Relaxed structures from a DFT study of SiMe3(NMe2) adsorbed on fluorinated wurtzite ZnO(10-10), with 11.9 F per nm²

They can include metastable forms and reference structures, such as a clean host or a free molecule. Learned potentials proposed many of the starting structures, and made any amorphous part.

A slab (C5F32H15NO48SiZn64), relaxed in r2SCAN+rVV10 with the first 72 atoms held:
166
Lattice="12.9027 0 0 0 10.3924 0 0 0 34" pbc="T T F"
F 0.228 5.084 5
F 6.679 5.086 5.002
F 0.231 10.291 5
F 6.679 10.28 5.001
F 3.348 4.795 5.56
F 9.8 4.792 5.567
F 3.35 9.99 5.565
F 9.803 9.985 5.575
Zn 5.143 0.086 6.165
Zn 11.598 0.092 6.163
Zn 5.142 5.278 6.165
Zn 11.596 5.282 6.166
Zn 1.609 5.006 6.352
Zn 8.059 5.004 6.354
Zn 1.609 10.204 6.354
Zn 8.057 10.197 6.355
O 4.894 1.881 6.752
O 11.345 1.885 6.753
O 4.891 7.072 6.755
O 11.343 7.074 6.755
F 1.657 1.815 6.924
F 8.106 1.809 6.923
F 1.655 7.01 6.924
F 8.105 7.008 6.924
Zn 6.365 2.623 7.646
Zn 12.816 2.628 7.646
O 0.067 4.546 7.565
O 6.515 4.541 7.564
Zn 6.362 7.818 7.645
Zn 12.815 7.821 7.645
O 0.065 9.74 7.562
O 6.511 9.736 7.564
Zn 3.394 2.386 7.68
Zn 9.843 2.387 7.68
Zn 3.392 7.582 7.68
Zn 9.842 7.583 7.68
F 2.96 4.326 7.984
F 9.396 4.321 7.989
F 2.952 9.521 7.987
F 9.393 9.515 7.994
Zn 0.012 5.168 9.414
Zn 6.463 5.165 9.413
Zn 0.011 10.362 9.412
Zn 6.462 10.361 9.413
O 0.015 1.943 9.505
O 6.466 1.941 9.506
O 0.015 7.141 9.506
O 6.466 7.138 9.506
O 3.229 1.921 9.574
O 9.68 1.92 9.573
O 3.228 7.118 9.574
O 9.68 7.115 9.574
Zn 3.212 5.186 9.766
Zn 9.664 5.185 9.766
Zn 3.213 10.382 9.767
Zn 9.664 10.382 9.767
Zn 1.595 2.583 10.441
Zn 4.875 2.57 10.447
Zn 8.046 2.583 10.441
Zn 11.327 2.569 10.447
Zn 1.595 7.781 10.441
Zn 4.876 7.765 10.447
Zn 8.047 7.78 10.441
Zn 11.326 7.766 10.447
O 1.552 4.545 10.519
O 4.884 4.542 10.481
O 8.002 4.544 10.52
O 11.336 4.541 10.481
O 1.551 9.742 10.519
O 4.884 9.737 10.481
O 8.002 9.741 10.52
O 11.336 9.738 10.481
O 4.876 1.942 12.34
O 8.003 1.945 12.305
O 1.555 1.954 12.313
O 11.332 1.954 12.341
Zn 4.903 5.177 12.35
Zn 11.342 5.179 12.348
O 11.366 7.147 12.311
O 1.577 7.166 12.317
O 8.072 7.15 12.287
Zn 4.896 10.363 12.345
Zn 11.329 10.372 12.344
Zn 1.558 5.201 12.375
Zn 8.005 5.193 12.384
O 4.907 7.159 12.358
Zn 1.569 10.38 12.38
Zn 7.999 10.376 12.383
Zn 3.213 2.627 13.047
Zn 9.657 2.615 13.046
Zn 3.231 7.765 13.114
Zn 9.701 7.779 13.09
O 3.226 4.563 13.215
O 9.676 4.55 13.224
O 3.239 9.72 13.244
O 9.664 9.729 13.22
O 0.001 4.543 13.331
O 6.447 4.54 13.328
O 12.895 9.753 13.322
Zn 0.008 2.575 13.409
Zn 6.463 2.586 13.4
Zn 6.521 7.742 13.398
Zn 0.012 7.778 13.389
O 6.433 9.719 13.366
F 9.462 1.778 14.841
F 2.955 1.813 14.852
F 2.957 6.946 14.922
F 9.987 7.003 14.888
Zn 3.402 5.004 15.121
Zn 9.812 5.006 15.119
O 6.974 7.005 15.092
Zn 3.377 10.227 15.093
Zn 9.813 10.207 15.105
Zn 12.747 0.047 15.171
O 6.539 1.925 15.221
Zn 6.355 5.242 15.232
Zn 12.78 5.224 15.183
O 0.031 7.145 15.225
Zn 6.324 10.388 15.198
O 0.034 1.964 15.269
F 1.618 9.656 15.81
F 1.65 4.445 15.893
F 8.131 4.361 15.918
O 4.891 4.39 16.011
F 8.081 9.733 15.955
O 11.307 4.497 16.087
O 11.288 9.691 16.072
O 4.79 10.12 16.28
Zn 8.043 2.386 16.449
Zn 1.452 7.68 16.446
Zn 1.568 2.453 16.457
Zn 5.097 2.559 16.542
Zn 7.907 7.728 16.544
Zn 11.405 7.83 16.512
Zn 11.542 2.696 16.638
F 9.768 2.179 17.295
F 3.29 2.273 17.312
F 9.611 7.521 17.345
F 3.096 7.785 17.402
Zn 4.694 8.907 17.738
F 6.619 2.395 17.795
F 0.186 2.552 17.828
F 0.011 7.687 17.781
F 6.458 8.07 17.791
H 2.201 10.284 18.017
H 0.751 9.854 18.91
C 1.744 10.301 19.008
H 4.296 1.114 19.153
H 5.967 0.542 19.259
H 1.62 0.954 19.295
H 2.653 6.968 19.55
C 4.978 0.473 19.713
N 4.491 9.458 19.681
H 6.414 8.707 20.142
Si 2.759 9.354 20.244
H 1.228 7.465 20.444
C 2.316 7.557 20.402
H 5.095 7.573 20.439
C 5.392 8.618 20.508
H 5.046 0.833 20.744
H 2.725 7.121 21.317
H 5.36 8.935 21.555
H 2.859 0.848 21.881
C 2.646 10.171 21.92
H 1.621 10.061 22.284
H 3.302 9.714 22.664

A slab (C5F32H15NO48SiZn64), relaxed in r2SCAN+rVV10 with the first 72 atoms held:
166
Lattice="12.9027 0 0 0 10.3924 0 0 0 34" pbc="T T F"
F 0.228 5.084 5
F 6.679 5.086 5.002
F 0.231 10.291 5
F 6.679 10.28 5.001
F 3.348 4.795 5.56
F 9.8 4.792 5.567
F 3.35 9.99 5.565
F 9.803 9.985 5.575
Zn 5.143 0.086 6.165
Zn 11.598 0.092 6.163
Zn 5.142 5.278 6.165
Zn 11.596 5.282 6.166
Zn 1.609 5.006 6.352
Zn 8.059 5.004 6.354
Zn 1.609 10.204 6.354
Zn 8.057 10.197 6.355
O 4.894 1.881 6.752
O 11.345 1.885 6.753
O 4.891 7.072 6.755
O 11.343 7.074 6.755
F 1.657 1.815 6.924
F 8.106 1.809 6.923
F 1.655 7.01 6.924
F 8.105 7.008 6.924
Zn 6.365 2.623 7.646
Zn 12.816 2.628 7.646
O 0.067 4.546 7.565
O 6.515 4.541 7.564
Zn 6.362 7.818 7.645
Zn 12.815 7.821 7.645
O 0.065 9.74 7.562
O 6.511 9.736 7.564
Zn 3.394 2.386 7.68
Zn 9.843 2.387 7.68
Zn 3.392 7.582 7.68
Zn 9.842 7.583 7.68
F 2.96 4.326 7.984
F 9.396 4.321 7.989
F 2.952 9.521 7.987
F 9.393 9.515 7.994
Zn 0.012 5.168 9.414
Zn 6.463 5.165 9.413
Zn 0.011 10.362 9.412
Zn 6.462 10.361 9.413
O 0.015 1.943 9.505
O 6.466 1.941 9.506
O 0.015 7.141 9.506
O 6.466 7.138 9.506
O 3.229 1.921 9.574
O 9.68 1.92 9.573
O 3.228 7.118 9.574
O 9.68 7.115 9.574
Zn 3.212 5.186 9.766
Zn 9.664 5.185 9.766
Zn 3.213 10.382 9.767
Zn 9.664 10.382 9.767
Zn 1.595 2.583 10.441
Zn 4.875 2.57 10.447
Zn 8.046 2.583 10.441
Zn 11.327 2.569 10.447
Zn 1.595 7.781 10.441
Zn 4.876 7.765 10.447
Zn 8.047 7.78 10.441
Zn 11.326 7.766 10.447
O 1.552 4.545 10.519
O 4.884 4.542 10.481
O 8.002 4.544 10.52
O 11.336 4.541 10.481
O 1.551 9.742 10.519
O 4.884 9.737 10.481
O 8.002 9.741 10.52
O 11.336 9.738 10.481
O 1.568 1.938 12.299
O 8.006 1.947 12.31
O 11.332 1.929 12.338
O 4.888 1.963 12.335
Zn 11.347 5.185 12.348
O 4.912 7.145 12.31
O 1.613 7.156 12.294
O 8.029 7.177 12.322
Zn 11.344 10.348 12.348
Zn 4.879 10.385 12.337
Zn 1.555 5.197 12.382
Zn 4.887 5.175 12.35
Zn 8.004 5.211 12.373
O 11.346 7.165 12.361
Zn 1.541 10.37 12.383
Zn 8.024 10.373 12.385
Zn 9.668 2.633 13.023
Zn 3.211 2.613 13.058
Zn 3.249 7.791 13.076
O 3.22 4.552 13.227
O 9.671 4.564 13.203
Zn 9.678 7.753 13.15
O 3.215 9.739 13.212
O 6.452 4.551 13.334
O 12.895 4.551 13.317
O 9.695 9.716 13.277
O 6.439 9.762 13.324
Zn 0.022 2.602 13.374
Zn 6.463 2.582 13.408
Zn 0.06 7.707 13.421
Zn 6.456 7.788 13.382
O 12.879 9.69 13.366
F 9.375 1.879 14.845
F 3.136 1.797 14.863
F 9.396 6.882 14.94
F 3.502 7.026 14.881
Zn 9.845 4.923 15.13
Zn 3.341 5.03 15.118
O 0.447 6.959 15.13
Zn 3.376 10.208 15.095
Zn 9.816 10.312 15.098
Zn 12.814 0.026 15.162
Zn 6.271 0.067 15.169
O 0.187 1.934 15.17
Zn 6.323 5.241 15.183
O 6.482 7.165 15.22
O 6.449 1.983 15.27
Zn 12.768 5.173 15.255
F 8.064 9.72 15.793
F 1.675 4.387 15.95
F 8.076 4.454 15.914
F 1.637 9.706 15.904
O 11.326 4.22 15.968
O 4.839 4.536 16.089
O 4.835 9.688 16.086
O 11.249 0.07 16.291
Zn 7.924 7.727 16.411
Zn 1.577 2.408 16.465
Zn 11.486 2.358 16.509
Zn 7.946 2.466 16.488
Zn 1.425 7.726 16.532
Zn 4.955 7.827 16.518
Zn 5.032 2.721 16.62
F 3.276 2.222 17.333
F 9.634 2.247 17.349
F 3.136 7.522 17.333
F 9.608 8.041 17.278
F 12.872 8.289 17.716
Zn 11.149 9.2 17.741
F 0.122 2.298 17.774
F 6.549 2.56 17.844
F 6.5 7.688 17.764
H 8.438 10.26 18.045
H 7.069 9.858 19.065
C 8.071 10.294 19.072
H 10.515 1.305 19.296
H 12.229 0.884 19.416
H 7.981 0.951 19.357
H 9.358 7.006 19.382
N 10.888 9.644 19.694
C 11.24 0.693 19.835
H 12.87 9.035 20.126
H 7.82 7.304 20.168
C 8.893 7.502 20.233
Si 9.166 9.341 20.229
H 11.653 7.776 20.349
C 11.858 8.837 20.478
H 11.245 0.982 20.89
H 9.266 7.044 21.152
H 11.796 9.092 21.54
H 9.087 0.694 22.017
C 8.976 10.003 21.965
H 7.965 9.766 22.309
H 9.669 9.549 22.675

A slab (C5F32H15NO48SiZn64), relaxed in r2SCAN+rVV10 with the first 72 atoms held:
166
Lattice="12.9027 0 0 0 10.3924 0 0 0 34" pbc="T T F"
F 0.228 5.084 5
F 6.679 5.086 5.002
F 0.231 10.291 5
F 6.679 10.28 5.001
F 3.348 4.795 5.56
F 9.8 4.792 5.567
F 3.35 9.99 5.565
F 9.803 9.985 5.575
Zn 5.143 0.086 6.165
Zn 11.598 0.092 6.163
Zn 5.142 5.278 6.165
Zn 11.596 5.282 6.166
Zn 1.609 5.006 6.352
Zn 8.059 5.004 6.354
Zn 1.609 10.204 6.354
Zn 8.057 10.197 6.355
O 4.894 1.881 6.752
O 11.345 1.885 6.753
O 4.891 7.072 6.755
O 11.343 7.074 6.755
F 1.657 1.815 6.924
F 8.106 1.809 6.923
F 1.655 7.01 6.924
F 8.105 7.008 6.924
Zn 6.365 2.623 7.646
Zn 12.816 2.628 7.646
O 0.067 4.546 7.565
O 6.515 4.541 7.564
Zn 6.362 7.818 7.645
Zn 12.815 7.821 7.645
O 0.065 9.74 7.562
O 6.511 9.736 7.564
Zn 3.394 2.386 7.68
Zn 9.843 2.387 7.68
Zn 3.392 7.582 7.68
Zn 9.842 7.583 7.68
F 2.96 4.326 7.984
F 9.396 4.321 7.989
F 2.952 9.521 7.987
F 9.393 9.515 7.994
Zn 0.012 5.168 9.414
Zn 6.463 5.165 9.413
Zn 0.011 10.362 9.412
Zn 6.462 10.361 9.413
O 0.015 1.943 9.505
O 6.466 1.941 9.506
O 0.015 7.141 9.506
O 6.466 7.138 9.506
O 3.229 1.921 9.574
O 9.68 1.92 9.573
O 3.228 7.118 9.574
O 9.68 7.115 9.574
Zn 3.212 5.186 9.766
Zn 9.664 5.185 9.766
Zn 3.213 10.382 9.767
Zn 9.664 10.382 9.767
Zn 1.595 2.583 10.441
Zn 4.875 2.57 10.447
Zn 8.046 2.583 10.441
Zn 11.327 2.569 10.447
Zn 1.595 7.781 10.441
Zn 4.876 7.765 10.447
Zn 8.047 7.78 10.441
Zn 11.326 7.766 10.447
O 1.552 4.545 10.519
O 4.884 4.542 10.481
O 8.002 4.544 10.52
O 11.336 4.541 10.481
O 1.551 9.742 10.519
O 4.884 9.737 10.481
O 8.002 9.741 10.52
O 11.336 9.738 10.481
O 1.553 1.949 12.309
O 4.88 1.927 12.338
O 8.02 1.935 12.3
O 11.336 1.962 12.335
Zn 4.895 5.184 12.348
O 11.367 7.146 12.311
O 1.58 7.177 12.324
O 8.07 7.154 12.29
Zn 4.89 10.347 12.348
Zn 11.331 10.383 12.339
Zn 1.552 5.211 12.374
Zn 8.006 5.196 12.383
Zn 11.336 5.176 12.351
O 4.896 7.164 12.361
Zn 1.573 10.375 12.383
Zn 7.994 10.367 12.383
Zn 3.216 2.638 13.018
Zn 9.662 2.612 13.062
Zn 9.704 7.786 13.08
O 3.22 4.568 13.208
O 9.67 4.551 13.231
Zn 3.229 7.749 13.154
O 9.667 9.735 13.213
O 6.442 4.545 13.314
O 12.901 4.556 13.336
O 3.241 9.712 13.275
O 12.892 9.761 13.325
Zn 0.008 2.586 13.404
Zn 6.474 2.597 13.371
Zn 6.515 7.704 13.415
Zn 0.008 7.787 13.389
O 6.427 9.687 13.365
F 2.922 1.874 14.829
F 9.586 1.795 14.868
F 9.968 7.022 14.884
F 2.97 6.896 14.958
Zn 3.396 4.929 15.137
Zn 9.784 5.026 15.124
O 6.937 6.937 15.106
Zn 9.827 10.206 15.094
Zn 3.353 10.31 15.094
Zn 6.364 0.024 15.159
Zn 12.724 0.065 15.17
O 6.633 1.933 15.171
Zn 12.769 5.25 15.187
O 0.049 7.171 15.23
O 12.89 1.984 15.264
Zn 6.321 5.165 15.251
F 1.611 9.735 15.819
F 1.623 4.459 15.91
F 8.087 9.702 15.904
O 4.879 4.221 15.972
F 8.124 4.37 15.965
O 11.288 4.531 16.087
O 11.285 9.69 16.087
O 4.793 0.066 16.282
Zn 1.487 7.738 16.434
Zn 5.024 2.353 16.495
Zn 8.01 2.391 16.483
Zn 1.48 2.472 16.473
Zn 7.897 7.711 16.515
Zn 11.42 7.835 16.532
Zn 11.47 2.715 16.616
F 9.714 2.219 17.341
F 3.17 2.254 17.317
F 9.598 7.519 17.336
F 3.149 8.05 17.336
F 6.413 8.234 17.675
Zn 4.715 9.22 17.734
F 6.544 2.213 17.786
F 0.087 2.541 17.841
F 0.055 7.691 17.776
H 2.152 0.114 18.09
C 1.857 10.355 19.13
H 1.378 9.377 19.205
H 4.718 2.006 19.335
H 1.105 0.724 19.355
H 4.944 7.272 19.724
N 4.585 9.363 19.739
H 3.236 7.726 19.847
H 6.255 0.277 19.865
H 6.644 8.946 19.967
C 4.086 1.85 20.21
H 3.299 2.607 20.175
C 4.244 7.98 20.173
Si 3.306 0.166 20.266
C 5.931 9.712 20.268
H 4.695 2.031 21.098
H 4.309 7.896 21.261
H 5.91 9.767 21.362
C 2.827 10.143 22.022
H 2.28 9.202 22.098
H 2.17 0.54 22.398
H 3.688 10.095 22.693

A slab (C5F32H15NO48SiZn64), relaxed in r2SCAN+rVV10 with the first 72 atoms held:
166
Lattice="12.9027 0 0 0 10.3924 0 0 0 34" pbc="T T F"
F 0.228 5.084 5
F 6.679 5.086 5.002
F 0.231 10.291 5
F 6.679 10.28 5.001
F 3.348 4.795 5.56
F 9.8 4.792 5.567
F 3.35 9.99 5.565
F 9.803 9.985 5.575
Zn 5.143 0.086 6.165
Zn 11.598 0.092 6.163
Zn 5.142 5.278 6.165
Zn 11.596 5.282 6.166
Zn 1.609 5.006 6.352
Zn 8.059 5.004 6.354
Zn 1.609 10.204 6.354
Zn 8.057 10.197 6.355
O 4.894 1.881 6.752
O 11.345 1.885 6.753
O 4.891 7.072 6.755
O 11.343 7.074 6.755
F 1.657 1.815 6.924
F 8.106 1.809 6.923
F 1.655 7.01 6.924
F 8.105 7.008 6.924
Zn 6.365 2.623 7.646
Zn 12.816 2.628 7.646
O 0.067 4.546 7.565
O 6.515 4.541 7.564
Zn 6.362 7.818 7.645
Zn 12.815 7.821 7.645
O 0.065 9.74 7.562
O 6.511 9.736 7.564
Zn 3.394 2.386 7.68
Zn 9.843 2.387 7.68
Zn 3.392 7.582 7.68
Zn 9.842 7.583 7.68
F 2.96 4.326 7.984
F 9.396 4.321 7.989
F 2.952 9.521 7.987
F 9.393 9.515 7.994
Zn 0.012 5.168 9.414
Zn 6.463 5.165 9.413
Zn 0.011 10.362 9.412
Zn 6.462 10.361 9.413
O 0.015 1.943 9.505
O 6.466 1.941 9.506
O 0.015 7.141 9.506
O 6.466 7.138 9.506
O 3.229 1.921 9.574
O 9.68 1.92 9.573
O 3.228 7.118 9.574
O 9.68 7.115 9.574
Zn 3.212 5.186 9.766
Zn 9.664 5.185 9.766
Zn 3.213 10.382 9.767
Zn 9.664 10.382 9.767
Zn 1.595 2.583 10.441
Zn 4.875 2.57 10.447
Zn 8.046 2.583 10.441
Zn 11.327 2.569 10.447
Zn 1.595 7.781 10.441
Zn 4.876 7.765 10.447
Zn 8.047 7.78 10.441
Zn 11.326 7.766 10.447
O 1.552 4.545 10.519
O 4.884 4.542 10.481
O 8.002 4.544 10.52
O 11.336 4.541 10.481
O 1.551 9.742 10.519
O 4.884 9.737 10.481
O 8.002 9.741 10.52
O 11.336 9.738 10.481
O 1.575 1.969 12.315
O 8.073 1.951 12.288
O 11.365 1.951 12.313
Zn 4.89 5.167 12.347
Zn 11.334 5.17 12.348
O 4.875 7.138 12.34
O 8.001 7.142 12.305
O 11.331 7.146 12.339
O 1.554 7.154 12.311
Zn 4.904 10.373 12.35
Zn 11.342 10.376 12.349
Zn 1.558 0.004 12.376
O 4.907 1.962 12.356
Zn 1.565 5.189 12.377
Zn 8.004 5.18 12.38
Zn 8.006 10.387 12.386
Zn 3.212 7.828 13.044
Zn 9.657 7.808 13.046
Zn 3.231 2.571 13.106
Zn 9.7 2.578 13.097
O 3.23 4.525 13.243
O 9.666 4.529 13.22
O 9.678 9.743 13.228
O 3.227 9.762 13.22
O -0.001 4.554 13.332
O 0 9.743 13.334
O 6.447 9.735 13.33
Zn 6.521 2.548 13.395
Zn 0.012 2.578 13.391
O 6.435 4.524 13.354
Zn 0.005 7.774 13.406
Zn 6.462 7.78 13.401
F 2.954 7.007 14.844
F 9.444 6.97 14.838
F 2.955 1.76 14.912
F 9.984 1.796 14.894
O 6.967 1.812 15.092
Zn 3.353 5.027 15.096
Zn 9.81 5.012 15.103
Zn 3.401 10.214 15.126
Zn 9.822 10.19 15.127
Zn 6.356 0.045 15.231
Zn 12.782 0.028 15.189
O 0.031 1.951 15.231
Zn 6.324 5.191 15.187
Zn 12.754 5.239 15.182
O 6.528 7.121 15.225
O 0.035 7.157 15.258
F 1.619 4.5 15.912
F 1.653 9.633 15.895
F 8.131 9.553 15.918
F 8.078 4.534 15.955
O 4.887 9.601 16.023
O 11.284 4.497 16.069
O 11.316 9.679 16.095
O 4.792 4.858 16.24
Zn 1.575 7.637 16.442
Zn 1.449 2.483 16.454
Zn 7.912 2.527 16.537
Zn 11.407 2.644 16.529
Zn 8.039 7.578 16.454
Zn 5.099 7.772 16.546
Zn 11.554 7.877 16.646
F 3.296 7.421 17.302
F 9.77 7.372 17.289
F 9.61 2.329 17.351
F 3.087 2.504 17.408
Zn 4.689 3.641 17.683
F 0.014 2.507 17.788
F 6.46 2.832 17.801
F 6.615 7.59 17.799
F 0.202 7.672 17.824
H 2.471 5.149 18.766
H 4.498 6.329 19.015
H 4.946 1.153 19.17
H 2.254 3.562 19.522
N 4.252 4.301 19.547
H 5.992 5.527 19.525
C 2.779 4.512 19.598
C 4.925 5.615 19.719
H 3.311 1.293 19.821
H 7.167 3.239 20.041
C 4.37 1.386 20.069
H 2.498 5.011 20.53
H 4.773 6.003 20.733
H 4.606 0.621 20.813
Si 4.802 3.058 20.756
C 6.633 3.263 20.991
H 6.885 4.189 21.512
H 7.006 2.434 21.599
H 2.834 3.16 22.288
C 3.901 3.376 22.358
H 4.016 4.408 22.7
H 4.316 2.731 23.136
